Relaxed surfaces of ZrCo2 (Fd-3m)

Miller indices refer to the conventional cell with roughly a = 6.8 Å. A slab's termination, or an adsorbate's site, needn't be the most stable one. Unless it was free, the lattice is the bulk crystal's, which may come from another functional.

A (311) slab (40 Co and 20 Zr atoms), relaxed in PBEsol:
60
Lattice="4.8103 0 0 0 15.954 0 0 0 25.2556" pbc="T T F"
Co 3.608 3.27 7.843
Zr 3.608 15.02 8.243
Zr 1.203 6.933 8.273
Co 2.426 1.406 8.642
Co 4.79 1.406 8.642
Co 3.608 5.423 8.572
Co 1.203 13.241 8.615
Zr 1.203 3.903 8.658
Co 0.043 9.46 8.703
Co 2.362 9.46 8.703
Zr 3.608 11.976 8.763
Co 3.608 7.647 9.499
Co 1.203 15.507 9.456
Zr 3.608 3.311 10.338
Zr 1.203 11.259 10.342
Co 0.018 5.83 10.53
Co 2.387 5.83 10.53
Co 1.203 1.775 10.578
Co 3.608 9.778 10.638
Co 2.419 13.804 10.559
Co 4.796 13.804 10.559
Zr 3.608 0.378 10.851
Zr 1.203 8.348 10.855
Co 1.203 3.982 11.533
Co 3.608 11.966 11.581
Zr 3.608 7.594 12.359
Zr 1.203 15.574 12.354
Co 0.008 2.171 12.614
Co 2.397 2.171 12.614
Co 1.203 6.164 12.628
Co 0.008 10.157 12.641
Co 2.397 10.157 12.641
Co 3.608 14.141 12.628
Zr 3.608 4.734 12.896
Zr 1.203 12.708 12.901
Co 3.608 0.362 13.674
Co 1.203 8.346 13.722
Zr 1.203 3.98 14.401
Zr 3.608 11.95 14.404
Co 3.608 2.55 14.617
Co 0.018 6.498 14.726
Co 2.387 6.498 14.726
Co 1.203 10.553 14.678
Co 2.419 14.478 14.696
Co 4.796 14.478 14.696
Zr 1.203 1.069 14.914
Zr 3.608 9.017 14.917
Co 3.608 4.681 15.756
Co 1.203 12.775 15.8
Zr 3.608 0.352 16.493
Co 0.043 2.869 16.552
Co 2.362 2.869 16.552
Zr 1.203 8.425 16.598
Co 2.426 10.922 16.613
Co 4.79 10.922 16.613
Co 1.203 15.041 16.641
Co 3.608 6.905 16.683
Zr 1.203 5.395 16.983
Zr 3.608 13.262 17.012
Co 3.608 9.058 17.412

A (331) slab (56 Co and 28 Zr atoms), relaxed in PBEsol:
84
Lattice="4.8103 0 0 0 20.9676 0 0 0 25.9247" pbc="T T F"
Co 3.608 2.435 7.762
Zr 1.203 17.727 7.868
Zr 3.608 7.068 7.974
Co 1.203 20.379 8.347
Co 3.608 9.781 8.43
Co 2.426 4.479 8.5
Co 4.789 4.479 8.5
Co 0.015 15.019 8.5
Co 2.39 15.019 8.5
Zr 1.203 2.029 8.758
Zr 3.608 12.38 8.86
Zr 3.608 0.158 9.033
Zr 1.203 10.397 9.038
Co 3.608 16.915 9.02
Co 1.203 6.333 9.169
Co 1.203 13.378 9.701
Co 0.003 18.807 9.813
Co 2.402 18.807 9.813
Co 3.608 3.049 9.945
Co 2.414 8.219 9.938
Co 4.802 8.219 9.938
Zr 1.203 16.298 10.405
Zr 3.608 5.754 10.568
Co 1.203 20.731 10.623
Co 3.608 10.173 10.662
Zr 3.608 14.584 10.757
Zr 1.203 4.09 10.895
Co 0.009 12.095 11.331
Co 2.397 12.095 11.331
Co 3.608 17.406 11.329
Co 2.409 1.649 11.395
Co 4.807 1.649 11.395
Co 1.203 6.892 11.503
Zr 3.608 20.214 11.92
Zr 1.203 9.699 11.971
Co 1.203 14.043 12.095
Co 3.608 3.552 12.288
Zr 1.203 18.549 12.319
Zr 3.608 8.042 12.455
Co 2.406 16.013 12.877
Co 4.809 16.013 12.877
Co 1.203 0.276 12.962
Co 2.406 5.507 13.048
Co 4.809 5.507 13.048
Co 3.608 10.76 12.962
Zr 3.608 13.477 13.469
Zr 1.203 2.97 13.605
Co 3.608 17.967 13.637
Co 1.203 7.477 13.829
Zr 3.608 1.306 14.005
Zr 1.203 11.821 13.953
Co 1.203 14.627 14.422
Co 2.409 19.87 14.529
Co 4.807 19.87 14.529
Co 3.608 4.113 14.596
Co 0.009 9.425 14.594
Co 2.397 9.425 14.594
Zr 1.203 17.43 15.03
Zr 3.608 6.935 15.168
Co 1.203 0.788 15.302
Co 3.608 11.346 15.263
Zr 3.608 15.765 15.356
Zr 1.203 5.221 15.52
Co 2.414 13.301 15.987
Co 4.802 13.301 15.987
Co 3.608 18.471 15.98
Co 0.003 2.713 16.111
Co 2.402 2.713 16.111
Co 1.203 8.141 16.224
Co 1.203 15.187 16.755
Zr 3.608 0.394 16.892
Co 3.608 4.605 16.905
Zr 1.203 11.122 16.886
Zr 3.608 9.139 17.064
Zr 1.203 19.49 17.167
Co 0.015 6.5 17.425
Co 2.39 6.5 17.425
Co 2.426 17.04 17.425
Co 4.789 17.04 17.425
Co 3.608 11.739 17.495
Co 1.203 1.141 17.578
Zr 3.608 14.451 17.951
Zr 1.203 3.792 18.057
Co 3.608 19.084 18.162

A (310) slab (40 Co and 20 Zr atoms), relaxed in PBEsol:
60
Lattice="6.8028 0 0 0 10.7562 0 0 0 25.7562" pbc="T T F"
Co 3.238 4.28 7.825
Zr 0.664 3.353 8.139
Co 1.883 6.075 8.225
Zr 2.74 8.67 8.187
Co 1.42 0.548 8.268
Co 3.256 2.144 8.69
Co 0.112 7.638 8.728
Zr 5.698 0.915 8.886
Zr 4.532 6.283 8.913
Co 5.103 3.603 9.073
Co 5.143 9.038 9.142
Co 0.078 5.403 9.611
Co 3.347 10.735 9.634
Zr 2.574 4.359 10.205
Zr 0.82 9.733 10.202
Co 1.671 1.64 10.25
Co 1.748 7.009 10.287
Co 0.025 3.223 10.719
Co 3.439 8.562 10.714
Zr 4.28 2.139 11.242
Co 5.107 4.82 11.205
Co 5.11 10.213 11.225
Zr 5.96 7.512 11.269
Co 6.771 1.089 11.783
Co 3.454 6.451 11.798
Zr 2.559 0.007 12.331
Zr 0.857 5.358 12.346
Co 1.687 2.698 12.365
Co 1.755 8.108 12.377
Co 3.424 4.293 12.882
Co 0.022 9.69 12.874
Co 5.089 0.528 13.391
Zr 5.961 3.22 13.425
Co 5.156 5.875 13.38
Zr 4.258 8.625 13.41
Co 3.369 2.138 13.973
Co 0.053 7.532 13.958
Zr 0.878 1.088 14.514
Co 1.709 3.77 14.531
Zr 2.559 6.471 14.487
Co 1.705 9.163 14.551
Co 3.426 0.004 15.038
Co 0.038 5.421 15.043
Co 5.073 1.587 15.506
Co 5.149 6.974 15.469
Zr 4.221 4.25 15.555
Zr 5.975 9.624 15.551
Co 6.748 3.248 16.122
Co 3.479 8.58 16.145
Co 1.741 4.945 16.614
Co 1.701 10.38 16.683
Zr 1.131 7.7 16.843
Zr 2.296 2.312 16.87
Co 3.513 6.345 17.028
Co 6.657 1.083 17.067
Co 4.821 2.679 17.488
Co 5.285 7.908 17.531
Zr 6.142 5.313 17.569
Zr 4.066 10.63 17.617
Co 6.639 9.703 17.931

A (100) slab (40 Co and 20 Zr atoms), relaxed in PBEsol:
60
Lattice="6.8028 0 0 0 6.8028 0 0 0 32.007" pbc="T T F"
Zr 0.85 5.952 7.753
Co 0.198 1.574 8.487
Co 1.502 3.528 8.487
Co 3.277 5.298 8.488
Co 5.227 6.607 8.488
Zr 2.82 1.119 9.004
Zr 5.684 3.983 9.004
Co 5.143 1.661 10.032
Co 3.36 3.441 10.032
Co 1.669 5.136 10.166
Co 0.032 6.769 10.166
Zr 0.85 2.551 10.85
Zr 4.252 5.952 10.851
Co 3.396 1.692 11.726
Co 5.107 3.41 11.726
Co 1.723 0.022 11.773
Co 6.78 5.08 11.773
Zr 5.94 0.863 12.605
Zr 2.564 4.239 12.605
Co 3.418 0.015 13.46
Co 1.717 1.718 13.454
Co 6.787 3.384 13.454
Co 5.085 5.087 13.46
Zr 4.252 2.551 14.315
Zr 0.85 5.952 14.27
Co 0.011 1.691 15.152
Co 1.69 3.411 15.152
Co 3.391 5.111 15.161
Co 5.112 6.794 15.161
Zr 2.534 0.85 16.003
Zr 5.969 4.252 16.003
Co 5.112 1.71 16.846
Co 3.391 3.392 16.846
Co 0.011 0.009 16.855
Co 1.69 5.093 16.855
Zr 0.85 2.551 17.737
Zr 4.252 5.952 17.692
Co 3.418 1.685 18.547
Co 5.085 3.417 18.547
Co 6.787 5.119 18.553
Co 1.717 6.785 18.553
Zr 5.94 0.838 19.402
Zr 2.564 4.264 19.402
Co 1.723 1.679 20.234
Co 6.78 3.423 20.234
Co 3.396 0.008 20.281
Co 5.107 5.094 20.281
Zr 4.252 2.551 21.156
Zr 0.85 5.952 21.157
Co 0.032 1.734 21.841
Co 1.669 3.368 21.841
Co 5.143 0.04 21.975
Co 3.36 5.062 21.975
Zr 2.82 0.582 23.003
Zr 5.684 4.52 23.003
Co 0.198 0.127 23.52
Co 5.227 1.897 23.519
Co 3.277 3.205 23.519
Co 1.502 4.976 23.52
Zr 0.85 2.551 24.254

A (331) slab (28 Co and 14 Zr atoms), relaxed in PBEsol with the first 16 atoms held:
42
Lattice="4.8103 0 0 2.4052 10.4838 0 0 0 25.7296" pbc="T T F"
Zr 1.203 4.138 10.816
Co 2.405 1.655 11.402
Co 4.81 1.655 11.402
Co 6.013 6.897 11.402
Zr 6.013 9.656 11.987
Co 3.608 3.587 12.182
Zr 3.608 8.001 12.377
Co 1.203 0.276 12.962
Co 2.405 5.518 12.962
Co 4.81 5.518 12.962
Zr 1.203 3.035 13.548
Co 6.013 7.449 13.743
Zr 3.608 1.379 13.938
Co 3.608 4.138 14.523
Co 2.405 9.38 14.523
Co 4.81 9.38 14.523
Co 3.608 2.383 7.737
Zr 3.608 7.149 7.907
Co 2.427 4.47 8.445
Co 4.789 4.47 8.445
Co 3.608 9.835 8.381
Zr 1.203 1.999 8.75
Zr 3.608 0.133 9.1
Co 6.013 6.361 9.076
Co 3.608 3.024 9.899
Co 2.41 8.279 9.86
Co 4.805 8.279 9.86
Zr 3.608 5.779 10.452
Co 3.608 10.223 10.644
Zr 3.608 6.932 15.1
Co 1.203 0.816 15.253
Zr 6.013 5.25 15.469
Co 2.398 2.755 16.034
Co 4.817 2.755 16.034
Co 6.013 8.125 16.166
Zr 3.608 0.548 16.849
Co 3.608 4.618 16.846
Zr 3.608 9.084 17.04
Co 2.387 6.501 17.384
Co 4.828 6.501 17.384
Co 1.203 1.157 17.503
Zr 1.203 3.809 18.009

A (221) slab (72 Co and 36 Zr atoms), relaxed in PBEsol:
108
Lattice="4.8103 0 0 0 28.8618 0 0 0 25.2042" pbc="T T F"
Co 0.002 3.185 7.704
Co 2.403 3.185 7.704
Zr 1.203 9.924 7.946
Co 1.203 5.265 8.122
Zr 1.203 24.219 8.06
Co 1.203 12.688 8.173
Co 1.203 26.947 8.223
Co 1.203 19.594 8.321
Zr 1.203 0.742 8.4
Zr 1.203 15.253 8.522
Co 0.017 7.365 8.695
Co 2.388 7.365 8.695
Zr 3.608 13.268 8.681
Zr 3.608 27.634 8.748
Co 0.019 21.716 8.836
Co 2.386 21.716 8.836
Co 3.608 1.809 9.112
Zr 3.608 4.929 9.115
Co 3.608 9.291 9.186
Co 3.608 16.386 9.213
Zr 3.608 19.299 9.237
Co 3.608 23.627 9.336
Co 0.012 11.232 9.798
Co 2.393 11.232 9.798
Co 0.009 25.583 9.898
Co 2.396 25.583 9.898
Zr 1.203 3.25 9.974
Zr 1.203 17.741 10.115
Co 1.203 6.062 10.27
Co 1.203 13.232 10.38
Co 1.203 20.482 10.425
Co 1.203 27.614 10.392
Zr 1.203 8.835 10.651
Zr 1.203 23.216 10.801
Co 2.411 0.747 10.856
Co 4.804 0.747 10.856
Co 2.427 15.237 10.886
Co 4.789 15.237 10.886
Zr 3.608 7.182 11.094
Co 3.608 2.791 11.338
Zr 3.608 21.568 11.262
Co 3.608 17.249 11.444
Co 3.608 10.051 11.462
Co 3.608 24.438 11.596
Zr 3.608 12.884 11.695
Zr 3.608 27.287 11.745
Co 2.428 4.816 11.894
Co 4.788 4.816 11.894
Co 2.424 19.236 12.056
Co 4.791 19.236 12.056
Zr 1.203 11.274 12.339
Zr 1.203 25.689 12.43
Co 1.203 6.82 12.524
Co 1.203 14.03 12.602
Co 1.203 28.461 12.602
Co 1.203 21.24 12.681
Zr 1.203 2.371 12.774
Zr 1.203 16.786 12.865
Co 2.424 8.824 13.149
Co 4.791 8.824 13.149
Co 2.428 23.244 13.31
Co 4.788 23.244 13.31
Zr 3.608 0.773 13.459
Zr 3.608 15.176 13.509
Co 3.608 3.622 13.608
Co 3.608 18.009 13.742
Co 3.608 10.811 13.76
Zr 3.608 6.492 13.942
Co 3.608 25.269 13.866
Zr 3.608 20.878 14.11
Co 2.427 12.823 14.318
Co 4.789 12.823 14.318
Co 2.411 27.313 14.348
Co 4.804 27.313 14.348
Zr 1.203 4.844 14.404
Zr 1.203 19.225 14.554
Co 1.203 0.446 14.812
Co 1.203 7.578 14.779
Co 1.203 14.828 14.825
Co 1.203 21.998 14.934
Zr 1.203 10.32 15.089
Zr 1.203 24.81 15.23
Co 0.009 2.477 15.307
Co 2.396 2.477 15.307
Co 0.012 16.828 15.406
Co 2.393 16.828 15.406
Co 3.608 4.433 15.868
Zr 3.608 8.761 15.967
Co 3.608 11.674 15.991
Co 3.608 18.769 16.018
Zr 3.608 23.131 16.089
Co 3.608 26.251 16.092
Co 0.019 6.344 16.368
Co 2.386 6.344 16.368
Zr 3.608 0.426 16.456
Zr 3.608 14.792 16.523
Co 0.017 20.695 16.509
Co 2.388 20.695 16.509
Zr 1.203 12.807 16.682
Zr 1.203 27.318 16.804
Co 1.203 8.466 16.884
Co 1.203 1.113 16.982
Co 1.203 15.372 17.031
Zr 1.203 3.841 17.144
Co 1.203 22.795 17.082
Zr 1.203 18.136 17.258
Co 0.002 24.875 17.5
Co 2.403 24.875 17.5

A (211) slab (64 Co and 32 Zr atoms), relaxed in PBEsol:
96
Lattice="4.8103 0 0 0 23.5656 0 0 0 26.1089" pbc="T T F"
Co 2.421 2.098 7.713
Co 4.795 2.098 7.713
Zr 1.203 4.432 8.192
Co 3.608 5.728 8.231
Zr 1.203 7.53 8.181
Zr 1.203 16.248 8.326
Zr 1.203 19.284 8.27
Co 1.203 0.038 8.367
Co 3.608 17.482 8.359
Co 1.203 11.771 8.496
Co 0.021 9.765 8.977
Co 2.384 9.765 8.977
Co 0.034 21.575 9.032
Co 2.371 21.575 9.032
Zr 3.608 0.384 9.303
Zr 3.608 12.191 9.345
Co 3.608 7.79 9.454
Co 1.203 13.862 9.471
Co 3.608 19.612 9.538
Zr 3.608 3.394 9.629
Co 1.203 1.975 9.678
Zr 3.608 15.226 9.671
Co 0.011 5.909 10.237
Co 2.394 5.909 10.237
Co 0.011 17.743 10.35
Co 2.394 17.743 10.35
Zr 1.203 11.343 10.943
Co 1.203 3.951 10.977
Zr 1.203 8.359 10.979
Co 3.608 9.76 10.953
Co 1.203 15.758 11.016
Zr 1.203 20.178 11.048
Co 3.608 21.575 11.013
Zr 1.203 23.154 10.983
Co 2.408 13.743 11.57
Co 4.808 13.743 11.57
Co 2.424 1.973 11.699
Co 4.792 1.973 11.699
Co 3.608 11.761 12.239
Co 3.608 -0.001 12.323
Co 1.203 5.915 12.319
Zr 3.608 7.343 12.316
Zr 3.608 4.424 12.366
Zr 3.608 16.228 12.421
Co 1.203 17.686 12.446
Zr 3.608 19.148 12.397
Co 2.407 9.807 13.026
Co 4.809 9.807 13.026
Co 0.002 21.614 13.083
Co 2.404 21.614 13.083
Zr 1.203 3.431 13.743
Zr 1.203 12.273 13.712
Co 3.608 13.734 13.663
Zr 1.203 15.192 13.688
Zr 1.203 0.512 13.793
Co 3.608 1.94 13.79
Co 1.203 7.856 13.786
Co 1.203 19.66 13.87
Co 0.019 5.882 14.41
Co 2.386 5.882 14.41
Co 0.003 17.678 14.539
Co 2.403 17.678 14.539
Co 3.608 3.904 15.132
Zr 3.608 8.267 15.126
Co 1.203 9.845 15.096
Zr 3.608 11.243 15.061
Co 3.608 15.663 15.093
Zr 3.608 23.062 15.129
Zr 3.608 20.078 15.166
Co 1.203 21.66 15.156
Co 2.416 13.678 15.759
Co 4.799 13.678 15.759
Co 2.416 1.946 15.872
Co 4.8 1.946 15.872
Co 3.608 5.88 16.431
Zr 1.203 16.195 16.437
Zr 1.203 4.462 16.48
Co 1.203 11.809 16.571
Co 3.608 17.559 16.638
Co 1.203 0.065 16.655
Zr 1.203 7.471 16.806
Zr 1.203 19.23 16.764
Co 2.439 9.846 17.077
Co 4.776 9.846 17.077
Co 2.426 21.656 17.132
Co 4.789 21.656 17.132
Co 3.608 19.649 17.613
Co 3.608 7.817 17.742
Co 1.203 13.939 17.75
Zr 3.608 12.137 17.839
Zr 3.608 15.172 17.783
Zr 3.608 0.326 17.928
Co 1.203 2.127 17.878
Zr 3.608 3.423 17.916
Co 0.016 5.757 18.396
Co 2.39 5.757 18.396

A (311) slab (20 Co and 10 Zr atoms), relaxed in PBEsol with the first 11 atoms held:
30
Lattice="4.8103 0 0 -2.4052 7.977 0 0 0 24.4864" pbc="T T F"
Co -1.203 7.614 10.833
Zr 3.608 3.263 11.602
Co 1.203 1.813 11.859
Co 0 5.801 11.859
Co 2.405 5.801 11.859
Zr 3.608 0.363 12.115
Co 1.203 3.988 12.884
Zr -1.203 7.614 13.653
Co 0 2.176 13.91
Co 2.405 2.176 13.91
Co 1.203 6.164 13.91
Zr 1.203 2.596 7.527
Co 3.608 0.923 7.843
Co 0.042 5.081 7.914
Co 2.363 5.081 7.914
Zr -1.203 7.569 7.957
Co 3.608 3.24 8.713
Zr 1.203 6.912 9.558
Co 0.016 1.477 9.786
Co 2.389 1.477 9.786
Co -1.203 5.412 9.848
Zr 1.203 4.005 10.084
Zr -1.203 4.692 14.144
Co 3.608 0.394 14.97
Zr 1.203 4.053 15.795
Co -0.02 6.574 15.841
Co 2.426 6.574 15.841
Co 3.608 2.58 15.889
Zr 1.203 1.006 16.233
Co -1.203 4.715 16.643

A (531) slab (36 Co and 18 Zr atoms), relaxed in PBEsol with the first 18 atoms held:
54
Lattice="8.3317 0 0 -1.3886 8.2152 0 0 0 24.9177" pbc="T T F"
Zr 5.554 7.98 10.95
Co 5.554 5.164 11.093
Zr 5.554 2.347 11.237
Co 0 2.112 11.668
Co -0.694 6.22 11.668
Co 3.472 6.22 11.668
Zr 2.777 1.878 12.1
Co 1.389 7.276 12.243
Zr 1.389 4.46 12.387
Co 0.694 0.117 12.818
Co 4.86 0.117 12.818
Co 4.166 4.225 12.818
Zr 6.943 3.99 13.249
Co 6.943 1.174 13.393
Zr 5.554 6.572 13.537
Co 0.694 2.23 13.968
Co 4.86 2.23 13.968
Co 0 6.337 13.968
Zr 1.761 1.808 7.619
Zr -0.096 4.284 7.993
Co 0.093 7.095 7.955
Co 2.629 4.139 8.265
Co 2.088 8.078 8.357
Co 6.402 8.143 8.443
Zr 5.294 3.537 8.583
Zr 4.255 6.417 8.75
Co 5.636 0.902 8.909
Co 7.687 2.09 9.223
Co 6.868 6.027 9.319
Co 3.491 1.978 9.375
Zr 1.468 5.9 9.853
Co 1.407 3.067 9.991
Zr 1.4 0.257 10.113
Co 4.201 0.008 10.543
Co 3.51 4.134 10.504
Co 7.627 4.116 10.528
Zr 2.779 6.121 14.364
Co 2.781 3.302 14.554
Zr 2.738 0.5 14.665
Co 5.56 0.246 15.055
Co 4.837 4.35 15.069
Co 0.703 4.363 15.127
Co 6.919 5.411 15.655
Zr 6.897 8.111 15.757
Zr 7.134 2.738 16.025
Co 1.467 2.316 16.219
Co 4.806 6.418 16.2
Co 0.747 6.469 16.153
Zr 4.253 2.113 16.683
Co 2.794 7.484 16.668
Zr 2.625 4.73 16.952
Co 2.184 0.382 17.113
Co 6.241 0.522 17.198
Co 5.291 4.333 17.27

A (211) slab (32 Co and 16 Zr atoms), relaxed in PBEsol with the first 18 atoms held:
48
Lattice="4.8103 0 0 0 11.7828 0 0 0 25.4146" pbc="T T F"
Co 0 9.819 10.972
Co 2.405 9.819 10.972
Zr 1.203 0.491 11.666
Co 3.608 1.964 11.666
Zr 1.203 3.437 11.666
Co 1.203 7.855 11.666
Co 0 5.891 12.36
Co 2.405 5.891 12.36
Co 3.608 3.928 13.054
Zr 3.608 8.346 13.054
Co 1.203 9.819 13.054
Zr 3.608 11.292 13.054
Co 0 1.964 13.749
Co 2.405 1.964 13.749
Co 1.203 0 14.443
Zr 1.203 4.419 14.443
Co 3.608 5.891 14.443
Zr 1.203 7.364 14.443
Zr 3.608 3.553 7.539
Zr 3.608 0.495 7.61
Co 1.203 1.724 7.621
Co 3.608 7.829 7.839
Co 2.427 5.831 8.315
Co 4.788 5.831 8.315
Zr 1.203 8.236 8.705
Co 1.203 3.878 8.829
Co 3.608 9.896 8.838
Zr 1.203 11.252 8.961
Co 2.416 1.992 9.596
Co 4.799 1.992 9.596
Co 3.608 0.02 10.313
Zr 3.608 4.438 10.311
Co 1.203 5.873 10.297
Zr 3.608 7.418 10.295
Co 0.01 9.796 15.147
Co 2.395 9.796 15.147
Zr 3.608 0.539 15.799
Co 1.203 1.966 15.756
Co 3.608 7.904 15.928
Zr 3.608 3.545 16.113
Co 0.031 5.927 16.426
Co 2.374 5.927 16.426
Co 1.203 3.9 17.064
Zr 1.203 8.185 17.227
Co 3.608 9.954 17.156
Zr 1.203 11.271 17.204
Co 2.423 1.84 17.717
Co 4.793 1.84 17.717

A (221) slab (36 Co and 18 Zr atoms), relaxed in PBEsol with the first 21 atoms held:
54
Lattice="4.8103 0 0 0 14.4309 0 0 0 24.9207" pbc="T T F"
Co 0 11.224 10.618
Co 2.405 11.224 10.618
Zr 1.203 3.207 10.901
Co 1.203 6.013 11.185
Co 1.203 13.228 11.185
Zr 1.203 8.819 11.468
Co 0 0.802 11.752
Co 2.405 0.802 11.752
Zr 3.608 7.215 12.035
Co 3.608 2.806 12.319
Co 3.608 10.021 12.319
Zr 3.608 12.827 12.602
Co 0 4.81 12.886
Co 2.405 4.81 12.886
Zr 1.203 11.224 13.169
Co 1.203 6.815 13.452
Co 1.203 14.03 13.452
Zr 1.203 2.405 13.736
Co 0 8.819 14.019
Co 2.405 8.819 14.019
Zr 3.608 0.802 14.303
Zr 3.608 5.887 7.678
Co 3.608 8.665 7.903
Co 3.608 1.119 8.003
Zr 3.608 11.232 8.235
Co 2.426 3.265 8.488
Co 4.79 3.265 8.488
Zr 1.203 9.276 8.471
Co 1.203 5.211 8.923
Co 1.203 12.362 8.942
Zr 1.203 0.859 8.965
Co 2.413 7.189 9.508
Co 4.802 7.189 9.508
Zr 3.608 13.711 9.819
Co 3.608 2.031 10.093
Co 3.608 9.204 10.112
Zr 3.608 4.791 10.362
Co 3.608 10.813 14.544
Co 3.608 3.572 14.559
Zr 3.608 6.35 14.847
Co 2.413 12.827 15.109
Co 4.803 12.827 15.109
Co 1.203 0.336 15.728
Zr 1.203 4.68 15.69
Co 1.203 7.744 15.731
Co 2.419 2.278 16.164
Co 4.796 2.278 16.164
Zr 1.203 10.733 16.165
Zr 3.608 8.791 16.498
Co 3.608 4.351 16.714
Co 3.608 11.423 16.741
Zr 3.608 14.118 16.98
Co 0.001 6.387 17.154
Co 2.404 6.387 17.154

A (531) slab (36 Co and 18 Zr atoms), relaxed in PBEsol with the first 21 atoms held:
54
Lattice="8.3317 0 0 -1.3886 8.2152 0 0 0 25.3489" pbc="T T F"
Co 1.389 2.347 10.95
Co 0.694 6.455 10.95
Co 4.86 6.455 10.95
Zr 4.166 2.112 11.381
Co 2.777 7.511 11.525
Zr 2.777 4.694 11.668
Co 2.083 0.352 12.1
Co 6.249 0.352 12.1
Co 5.554 4.46 12.1
Zr 0 4.225 12.531
Co 0 1.408 12.674
Zr 6.943 6.807 12.818
Co 2.083 2.465 13.249
Co 6.249 2.465 13.249
Co 1.389 6.572 13.249
Zr 4.166 6.337 13.681
Co 4.166 3.521 13.824
Zr 4.166 0.704 13.968
Co 6.943 0.469 14.399
Co 2.083 4.577 14.399
Co 6.249 4.577 14.399
Co 4.496 4.394 7.641
Co 3.537 8.122 7.73
Zr 7.01 3.951 7.957
Zr 5.534 6.593 8.239
Co 6.965 1.188 8.281
Co 4.939 2.261 8.712
Co -0.092 6.445 8.715
Co 0.634 2.181 8.786
Zr 2.655 5.965 8.948
Zr 2.826 0.572 9.133
Co 2.808 3.254 9.257
Co 0.674 4.335 9.751
Co 5.534 0.237 9.879
Co 4.874 4.335 9.86
Zr -1.335 8.21 10.25
Co 6.948 5.38 10.364
Zr 6.942 2.564 10.553
Zr 1.386 0.209 14.807
Co 0 5.636 14.969
Zr -0.055 2.813 15.063
Co 6.248 6.717 15.518
Co 2.832 2.663 15.61
Co 2.057 6.626 15.67
Co 4.134 7.752 16.009
Zr 5.485 2.268 16.157
Zr 4.468 5.151 16.361
Co 3.408 0.54 16.48
Co 7.638 0.585 16.597
Co 7.031 4.651 16.66
Zr 1.494 4.46 16.944
Co 1.391 1.525 17.003
Zr -0.424 6.98 17.364
Co 7.795 2.723 17.492
